Relaxed surfaces of La2EuO2 (I4/mmm)

Miller indices refer to the conventional cell with roughly a = 4.1 Å, c = 17.9 Å. A slab's termination, or an adsorbate's site, needn't be the most stable one. Unless it was free, the lattice is the bulk crystal's, which may come from another functional.

A (103) slab (8 Eu, 16 La and 16 O atoms), relaxed in r2SCAN:
40
Lattice="4.1453 0 0 0 21.8048 0 0 0 27.5576" pbc="T T F"
O 2.073 8.441 7.945
O 0 19.343 7.945
La 0 9.33 8.483
La 2.073 20.232 8.483
Eu 0 2.211 8.92
La 2.073 6.313 8.918
Eu 2.073 13.114 8.92
La 0 17.216 8.918
O 0 7.225 9.519
O 2.073 18.127 9.519
O 2.073 6.095 11.236
O 0 16.998 11.236
La 0 7.043 11.937
La 2.073 17.945 11.937
Eu 2.073 10.836 12.105
Eu 0 21.738 12.105
La 2.073 3.913 12.255
La 0 14.815 12.255
O 0 4.888 12.94
O 2.073 15.791 12.94
O 2.073 3.65 14.618
O 0 14.552 14.618
La 0 4.625 15.302
La 2.073 15.528 15.302
Eu 2.073 8.605 15.453
Eu 0 19.507 15.453
La 2.073 1.495 15.621
La 0 12.398 15.621
O 0 2.443 16.322
O 2.073 13.345 16.322
O 2.073 1.314 18.039
O 0 12.216 18.039
La 0 2.225 18.64
Eu 2.073 6.327 18.638
La 2.073 13.127 18.64
Eu 0 17.229 18.638
La 0 10.111 19.075
La 2.073 21.013 19.075
O 0 0.097 19.613
O 2.073 11 19.613

A (001) slab (2 Eu, 4 La and 4 O atoms, net moment 0.1 μB), relaxed in r2SCAN with the first 4 atoms held:
10
Lattice="4.1453 0 0 0 4.1453 0 0 0 30.2459" pbc="T T F"
Eu 0 0 13.471
La 2.073 2.073 16.775
O 2.073 0 17.948
O 0 2.073 17.948
La 0 0 7.872
O 2.073 0 9.019
O 0 2.073 9.019
La 2.073 2.073 10.211
La 0 0 19.125
Eu 2.073 2.073 22.485

A (107) slab (10 Eu, 20 La and 20 O atoms), relaxed in r2SCAN:
50
Lattice="4.1453 0 0 0 34.0997 0 0 0 25.4379" pbc="T T F"
La 2.073 14.281 7.955
O 2.073 16.59 8.04
La 0 31.331 7.955
O 0 33.64 8.04
Eu 0 6.717 8.658
Eu 2.073 23.767 8.658
La 2.073 0.118 8.917
O 0 14.808 8.891
La 0 17.168 8.917
O 2.073 31.858 8.891
O 2.073 12.946 9.861
O 0 29.996 9.861
La 2.073 10.508 10.065
La 0 27.558 10.065
Eu 0 3.457 10.793
Eu 2.073 20.507 10.793
O 0 11.149 10.984
La 0 13.534 10.952
O 2.073 28.198 10.984
La 2.073 30.584 10.952
O 2.073 9.413 12.12
O 0 26.463 12.12
La 2.073 7.007 12.297
La 0 24.057 12.297
Eu 0 0 12.719
Eu 2.073 17.05 12.719
La 0 10.043 13.141
La 2.073 27.093 13.141
O 0 7.637 13.318
O 2.073 24.687 13.318
La 2.073 3.516 14.486
O 2.073 5.901 14.454
La 0 20.566 14.486
O 0 22.951 14.454
Eu 2.073 13.593 14.645
Eu 0 30.643 14.645
La 0 6.542 15.373
La 2.073 23.591 15.373
O 0 4.104 15.577
O 2.073 21.153 15.577
O 2.073 2.242 16.547
La 0 16.932 16.521
O 0 19.292 16.547
La 2.073 33.982 16.521
Eu 2.073 10.332 16.78
Eu 0 27.382 16.78
O 0 0.46 17.398
O 2.073 17.51 17.398
La 0 2.769 17.483
La 2.073 19.819 17.483

A (104) slab (8 Eu, 16 La and 16 O atoms, net moment 0.1 μB), relaxed in r2SCAN with the first 13 atoms held:
40
Lattice="4.1453 0 0 0 24.4077 0 0 0 27.8076" pbc="T T F"
Eu 0 0 12.383
O 2.073 6.102 12.383
O 2.073 18.306 12.383
La 2.073 3.833 13.107
La 0 6.963 13.18
O 0 4.694 13.904
Eu 2.073 10.796 13.904
O 0 16.898 13.904
La 0 14.629 14.628
La 2.073 17.758 14.701
O 2.073 3.286 15.425
O 2.073 15.49 15.425
Eu 0 21.592 15.425
O 0 22.585 8.009
La 0 20.372 8.64
La 2.073 23.413 8.681
O 2.073 21.156 9.374
Eu 0 2.659 9.513
O 2.073 8.942 9.462
La 2.073 6.693 10.105
La 0 9.752 10.121
O 0 7.505 10.832
O 0 19.751 10.877
Eu 2.073 13.433 11.092
La 0 17.452 11.626
La 2.073 20.609 11.73
La 2.073 1.017 16.132
La 0 4.158 16.213
Eu 2.073 8.101 16.772
O 0 1.854 16.948
O 0 14.078 16.985
La 0 11.833 17.688
La 2.073 14.893 17.703
O 2.073 12.636 18.34
Eu 0 18.948 18.31
O 2.073 0.525 18.505
La 0 1.356 19.226
La 2.073 22.706 19.235
Eu 2.073 5.465 19.639
O 0 23.513 19.884

A (102) slab (6 Eu, 12 La and 12 O atoms), relaxed in r2SCAN:
30
Lattice="4.1453 0 0 0 19.7366 0 0 0 26.0299" pbc="T T F"
La 2.073 1.918 7.883
O 0 2.768 8.23
O 0 13.085 8.414
Eu 0 17.819 8.582
La 2.073 14.058 8.789
La 0 11.166 9.747
O 2.073 2.234 10.129
O 2.073 12.168 10.186
Eu 2.073 7.139 10.414
La 0 3.306 10.56
La 2.073 0.32 11.62
O 0 1.436 12.043
O 0 11.337 12.07
Eu 0 16.203 12.092
La 2.073 12.411 12.595
La 0 9.361 13.435
Eu 2.073 5.569 13.937
O 2.073 0.6 13.984
O 2.073 10.435 13.959
La 0 1.716 14.406
La 2.073 18.466 15.466
Eu 0 14.632 15.615
O 0 9.604 15.844
O 0 19.538 15.898
La 2.073 10.606 16.282
La 0 7.714 17.241
Eu 2.073 3.954 17.445
O 2.073 8.687 17.616
O 2.073 19.003 17.796
La 0 0.116 18.143

A (102) slab (12 Eu, 24 La and 24 O atoms, net moment 2 μB), relaxed in r2SCAN:
60
Lattice="4.1453 0 0 0 39.4732 0 0 0 26.9255" pbc="T T F"
O 0 36.196 7.689
Eu 0 1.372 7.821
La 2.073 37.183 8.045
O 0 17.078 8.523
La 2.073 17.933 9.022
La 0 34.283 9.028
O 2.073 35.284 9.453
O 2.073 6.078 9.595
La 0 14.956 9.642
O 2.073 25.393 9.92
Eu 2.073 30.185 9.853
La 0 6.988 10.003
Eu 2.073 10.859 10.044
O 2.073 15.912 10.118
La 0 26.375 10.245
La 2.073 4.017 10.702
Eu 0 39.394 11.198
O 0 5.02 11.272
La 2.073 23.502 11.309
O 0 34.454 11.348
O 0 24.53 11.702
La 2.073 35.55 11.858
O 0 14.939 11.955
Eu 0 19.652 12.298
La 2.073 15.986 12.577
La 0 32.556 12.82
O 2.073 4.035 13.097
La 0 12.918 13.261
O 2.073 33.622 13.291
Eu 2.073 8.998 13.463
Eu 2.073 28.734 13.463
O 2.073 23.847 13.634
La 0 5.077 13.665
O 2.073 13.96 13.828
La 0 24.912 14.105
La 2.073 2.009 14.348
Eu 0 37.816 14.628
O 0 3.056 14.971
La 2.073 21.919 15.067
O 0 32.939 15.224
O 0 23.014 15.577
La 2.073 33.966 15.617
O 0 12.976 15.654
Eu 0 18.075 15.728
La 2.073 13.978 16.224
La 0 31.093 16.681
O 2.073 2.083 16.808
Eu 2.073 7.137 16.882
La 0 11.008 16.922
O 2.073 32.076 17.006
Eu 2.073 27.284 17.073
La 0 3.039 17.284
O 2.073 11.918 17.331
O 2.073 22.185 17.472
La 2.073 0.063 17.904
La 0 23.186 17.897
O 0 0.917 18.403
La 2.073 20.285 18.881
Eu 0 16.623 19.104
O 0 21.272 19.237

A (105) slab (8 Eu, 16 La and 16 O atoms), relaxed in r2SCAN:
40
Lattice="4.1453 0 0 0 27.3932 0 0 0 26.4815" pbc="T T F"
Eu 0 27.042 8.129
O 2.073 5.993 8.532
O 0 19.888 8.756
La 2.073 3.683 8.949
La 0 17.618 9.152
La 0 6.725 9.265
La 2.073 20.634 9.512
O 0 4.434 9.749
O 2.073 18.323 9.972
Eu 2.073 10.303 10.696
Eu 0 24.173 10.724
O 2.073 2.934 11.155
O 0 16.7 11.283
La 2.073 0.578 11.683
La 0 14.318 11.696
La 0 3.692 12.06
La 2.073 17.442 12.249
O 0 1.371 12.566
O 2.073 15.041 12.582
Eu 2.073 7.304 13.216
Eu 0 21.24 13.272
O 0 13.5 13.9
O 2.073 27.172 13.918
La 0 11.1 14.233
La 2.073 24.851 14.424
La 0 0.572 14.801
La 2.073 14.223 14.787
O 2.073 11.842 15.199
O 0 25.61 15.329
Eu 2.073 4.369 15.76
Eu 0 18.239 15.787
O 0 10.221 16.511
O 2.073 24.11 16.735
La 0 7.909 16.97
La 2.073 21.818 17.217
La 2.073 10.925 17.33
La 0 24.861 17.535
O 2.073 8.655 17.726
O 0 22.55 17.951
Eu 2.073 1.501 18.356

A (105) slab (8 Eu, 16 La and 16 O atoms), relaxed in r2SCAN with the first 16 atoms held:
40
Lattice="4.1453 0 0 0 27.3932 0 0 0 25.8039" pbc="T T F"
O 0 7.215 11.208
O 2.073 20.912 11.208
La 0 4.88 11.676
La 2.073 18.577 11.676
La 2.073 7.982 12.095
La 0 21.678 12.095
O 2.073 5.647 12.563
O 0 19.343 12.563
Eu 0 11.711 13.241
Eu 2.073 25.408 13.241
O 0 4.079 13.918
O 2.073 17.775 13.918
La 0 1.743 14.386
La 2.073 15.44 14.386
La 2.073 4.845 14.806
La 0 18.542 14.806
Eu 2.073 3.985 8.128
Eu 0 17.682 8.128
O 0 10.338 8.615
O 2.073 24.034 8.615
La 0 8.018 8.997
La 2.073 21.715 8.997
La 2.073 11.064 9.348
La 0 24.761 9.348
O 2.073 8.76 9.798
O 0 22.456 9.798
Eu 2.073 1.012 10.695
Eu 0 14.709 10.695
O 2.073 2.501 15.334
O 0 16.198 15.334
Eu 0 8.765 15.748
Eu 2.073 22.461 15.748
O 0 0.892 16.647
O 2.073 14.589 16.647
La 2.073 12.261 17.06
La 0 25.958 17.06
La 2.073 1.582 17.474
La 0 15.279 17.474
O 0 13.005 17.831
O 2.073 26.702 17.831

A (101) slab (6 Eu, 12 La and 12 O atoms), relaxed in r2SCAN:
30
Lattice="4.1453 0 0 0 18.3843 0 0 0 26.2652" pbc="T T F"
La 2.073 3.518 7.924
La 0 12.711 7.924
O 0 4.421 8.096
O 2.073 13.613 8.096
Eu 2.073 9.124 9.388
Eu 0 18.316 9.388
O 2.073 4.271 10.064
O 0 13.463 10.064
La 0 5.404 10.28
La 2.073 14.596 10.28
La 2.073 2.695 11.908
La 0 11.887 11.908
O 0 3.874 12.099
O 2.073 13.066 12.099
Eu 2.073 8.257 13.133
Eu 0 17.45 13.133
O 2.073 3.449 14.167
O 0 12.641 14.167
La 0 4.628 14.357
La 2.073 13.82 14.357
La 2.073 1.919 15.985
La 0 11.111 15.985
O 0 3.051 16.201
O 2.073 12.244 16.201
Eu 2.073 7.391 16.877
Eu 0 16.584 16.877
O 2.073 2.902 18.169
O 0 12.094 18.169
La 0 3.804 18.341
La 2.073 12.996 18.341

A (001) slab (4 Eu, 8 La and 8 O atoms, net moment 1.5 μB), relaxed in r2SCAN:
20
Lattice="4.1453 0 0 0 8.2906 0 0 0 33.5509" pbc="T T F"
Eu 0 0 8.127
La 2.073 2.014 11.185
La 2.073 6.276 11.185
O 2.073 4.145 12.223
O 0 2.066 12.328
O 0 6.224 12.328
O 2.073 0 12.386
La 0 4.145 13.48
La 0 0 13.563
Eu 2.073 2.073 16.775
Eu 2.073 6.218 16.775
La 0 4.145 19.988
La 0 0 20.071
O 0 2.079 21.222
O 2.073 4.145 21.165
O 0 6.212 21.222
O 2.073 0 21.328
La 2.073 2.131 22.366
La 2.073 6.16 22.366
Eu 0 4.145 25.424

A (100) slab (6 Eu, 12 La and 12 O atoms), relaxed in r2SCAN:
30
Lattice="4.1453 0 0 0 17.9109 0 0 0 30.1485" pbc="T T F"
La 0 12.27 8.099
O 2.073 13.251 8.071
O 0 13.443 10.046
La 2.073 14.531 10.092
Eu 2.073 9.061 10.178
O 2.073 4.684 11.84
La 0 5.66 11.786
O 2.073 13.416 12.12
La 0 12.219 12.189
Eu 0 17.835 12.211
La 2.073 3.376 13.786
O 0 4.523 13.83
Eu 2.073 8.95 14.064
O 0 13.431 14.227
La 2.073 14.617 14.209
O 2.073 4.475 15.91
La 0 5.662 15.928
Eu 0 17.904 16.074
O 2.073 13.478 16.307
La 0 12.331 16.35
La 2.073 3.263 17.948
Eu 2.073 8.879 17.927
O 0 4.46 18.016
O 0 13.638 18.296
La 2.073 14.614 18.35
Eu 0 0.107 19.959
La 0 5.576 20.045
O 2.073 4.487 20.091
La 2.073 3.315 22.038
O 0 4.295 22.066

A (100) slab (10 Eu, 20 La and 20 O atoms), relaxed in r2SCAN:
50
Lattice="4.1453 0 0 0 17.9109 0 0 0 38.4391" pbc="T T F"
La 0 12.25 8.018
O 2.073 13.23 7.985
O 0 13.446 9.949
La 2.073 14.532 10.001
Eu 2.073 9.033 10.187
La 0 5.648 11.896
O 2.073 4.671 11.955
O 2.073 13.408 12.019
La 0 12.21 12.084
Eu 0 17.827 12.238
La 2.073 3.382 13.912
O 0 4.528 13.942
Eu 2.073 8.98 14.14
O 0 13.414 14.119
La 2.073 14.598 14.12
O 2.073 4.51 16.017
La 0 5.68 16.043
La 0 12.257 16.203
O 2.073 13.442 16.198
Eu 0 17.903 16.177
La 2.073 3.309 18.083
O 0 4.476 18.094
Eu 2.073 8.949 18.195
O 0 13.425 18.276
La 2.073 14.603 18.273
O 2.073 4.469 20.163
La 0 5.647 20.166
Eu 0 17.904 20.245
O 2.073 13.432 20.345
La 0 12.264 20.356
La 2.073 3.302 22.236
O 0 4.486 22.242
Eu 2.073 8.947 22.262
O 0 13.466 22.422
La 2.073 14.636 22.396
Eu 0 0.024 24.301
O 2.073 4.458 24.32
La 0 5.642 24.319
La 0 12.337 24.526
O 2.073 13.483 24.497
Eu 2.073 8.87 26.203
La 2.073 3.254 26.355
O 0 4.452 26.42
O 0 13.625 26.484
La 2.073 14.603 26.543
Eu 0 0.078 28.252
La 0 5.576 28.438
O 2.073 4.49 28.49
La 2.073 3.295 30.421
O 0 4.275 30.454

A (116) slab (10 Eu, 20 La and 20 O atoms), relaxed in r2SCAN:
50
Lattice="5.8623 0 0 0 25.1019 0 0 0 24.454" pbc="T T F"
O 1.363 1.907 8.041
O 4.5 1.907 8.041
La 0 3.611 7.971
O 1.363 14.458 8.04
O 4.5 14.458 8.04
La 0 16.163 7.971
La 0 0.044 8.192
La 0 12.596 8.191
Eu 0 7.756 8.506
Eu 0 20.308 8.506
La 2.931 1.672 9.735
La 2.931 14.223 9.735
O 1.462 12.302 9.97
O 4.401 12.302 9.97
O 1.462 24.853 9.97
O 4.401 24.853 9.97
Eu 2.931 5.951 10.417
La 2.931 10.457 10.369
Eu 2.931 18.504 10.417
La 2.931 23.008 10.369
La 0 12.234 11.888
La 0 24.785 11.889
Eu 0 4.107 12.227
O 1.47 10.383 12.227
O 4.393 10.383 12.227
Eu 0 16.658 12.227
O 1.47 22.934 12.227
O 4.393 22.934 12.227
La 0 8.531 12.565
La 0 21.082 12.566
Eu 2.931 2.263 14.037
Eu 2.931 14.813 14.037
La 2.931 10.309 14.085
La 2.931 22.86 14.085
O 1.462 8.463 14.484
O 4.401 8.463 14.484
O 1.462 21.014 14.484
O 4.401 21.014 14.484
La 2.931 6.543 14.719
La 2.931 19.093 14.719
Eu 0 0.459 15.948
Eu 0 13.008 15.948
La 0 8.17 16.262
La 0 20.721 16.263
O 1.363 6.308 16.413
O 4.5 6.308 16.413
O 1.363 18.858 16.414
O 4.5 18.858 16.414
La 0 4.603 16.483
La 0 17.154 16.483

A (215) slab (14 Eu, 28 La and 28 O atoms), relaxed in r2SCAN:
70
Lattice="9.2692 0 0 0 20.1672 0 0 0 26.9101" pbc="T T F"
La 4.412 0.776 8.185
O 2.741 2.209 8.188
La 9.047 10.86 8.185
O 7.375 12.293 8.188
O 5.383 2.558 8.933
O 0.748 12.641 8.933
Eu 6.232 7.912 9.146
Eu 1.597 17.996 9.146
La 3.731 4.132 9.192
La 8.365 14.216 9.192
La 0.897 1.73 9.508
La 5.532 11.814 9.508
O 8.46 3.152 9.852
O 3.825 13.236 9.852
O 1.876 3.676 10.508
Eu 2.656 8.601 10.506
O 6.51 13.76 10.508
Eu 7.291 18.684 10.506
La 9.229 5.07 10.856
La 4.595 15.154 10.856
La 6.544 2.557 10.965
La 1.909 12.64 10.965
O 4.642 4.04 11.331
O 0.007 14.124 11.331
Eu 8.304 9.363 11.908
Eu 3.669 19.447 11.908
O 7.412 4.458 12.206
O 2.778 14.542 12.206
La 5.556 5.897 12.53
La 0.921 15.981 12.53
La 2.786 3.397 12.695
La 7.421 13.481 12.695
O 0.921 4.85 13.023
O 5.556 14.934 13.023
Eu 0 0 13.455
Eu 4.635 10.084 13.455
O 3.713 5.233 13.887
O 8.348 15.317 13.887
La 1.848 6.686 14.215
La 6.483 16.77 14.215
La 8.348 4.186 14.38
La 3.714 14.27 14.38
O 6.492 5.625 14.704
O 1.857 15.709 14.704
Eu 5.6 0.72 15.002
Eu 0.966 10.804 15.002
O 9.262 6.043 15.579
O 4.628 16.127 15.579
La 7.36 7.527 15.945
La 2.726 17.611 15.945
La 4.674 5.013 16.054
La 0.04 15.097 16.054
Eu 1.978 1.483 16.404
O 2.759 6.407 16.402
Eu 6.613 11.567 16.404
O 7.394 16.491 16.402
O 5.444 6.931 17.058
O 0.81 17.015 17.058
La 3.737 8.354 17.402
La 8.372 18.437 17.402
La 0.904 5.952 17.718
La 5.538 16.035 17.718
Eu 7.672 2.171 17.764
Eu 3.038 12.255 17.764
O 8.521 7.526 17.977
O 3.887 17.61 17.977
O 1.894 7.874 18.722
La 0.222 9.307 18.725
O 6.529 17.958 18.722
La 4.857 19.391 18.725

A (217) slab (14 Eu, 28 La and 28 O atoms), relaxed in r2SCAN with the first 26 atoms held:
70
Lattice="9.2692 0 0 1.8538 22.1178 0 0 0 25.8358" pbc="T T F"
La 0.927 6.483 11.135
La 1.854 17.542 11.135
O 8.342 7.977 11.198
O 9.269 19.036 11.198
O 1.854 8.521 11.948
O 2.781 19.579 11.948
La 9.269 10.014 12.011
La 10.196 21.073 12.011
Eu 7.415 3.263 12.324
Eu 8.342 14.322 12.324
La 6.488 7.571 12.636
La 7.415 18.63 12.636
O 4.635 9.064 12.699
O 5.562 20.123 12.699
O 7.415 9.608 13.45
O 8.342 20.667 13.45
La 4.635 0.043 13.512
La 5.562 11.102 13.512
Eu 3.708 4.351 13.825
Eu 4.635 15.41 13.825
La 2.781 8.659 14.138
La 3.708 19.717 14.138
O 0.927 10.152 14.2
O 1.854 21.211 14.2
O 3.708 10.696 14.951
O 4.635 21.755 14.951
Eu 9.227 0.482 8.286
O 6.448 5.723 8.308
Eu 10.154 11.541 8.286
O 7.375 16.782 8.308
La 8.144 4.282 8.511
La 9.071 15.341 8.511
La 7.457 7.742 9.041
La 8.384 18.801 9.041
O 9.105 6.172 9.09
O 10.032 17.231 9.09
Eu 5.571 1.273 9.472
Eu 6.498 12.332 9.472
La 4.601 5.433 9.66
La 5.528 16.492 9.66
O 2.888 6.839 9.895
O 3.815 17.898 9.895
O 5.585 7.472 10.408
O 6.512 18.531 10.408
La 3.671 8.894 10.522
La 4.598 19.953 10.522
Eu 1.869 2.316 11.105
Eu 2.796 13.375 11.105
La 0.885 1.175 15.118
Eu 9.381 5.246 15.059
La 1.812 12.234 15.118
Eu 10.308 16.305 15.059
La 8.344 9.784 15.601
La 9.271 20.842 15.601
O 5.547 0.166 15.704
O 6.474 11.224 15.704
O 8.233 0.747 16.33
O 9.16 11.806 16.33
La 6.533 2.229 16.444
Eu 5.715 6.293 16.394
La 7.46 13.288 16.444
Eu 6.642 17.352 16.394
La 4.669 10.939 17.097
La 5.596 21.997 17.097
O 2.052 1.411 17.156
O 2.979 12.47 17.156
La 2.987 3.287 17.724
La 3.914 14.346 17.724
O 4.699 1.888 17.831
O 5.626 12.947 17.831
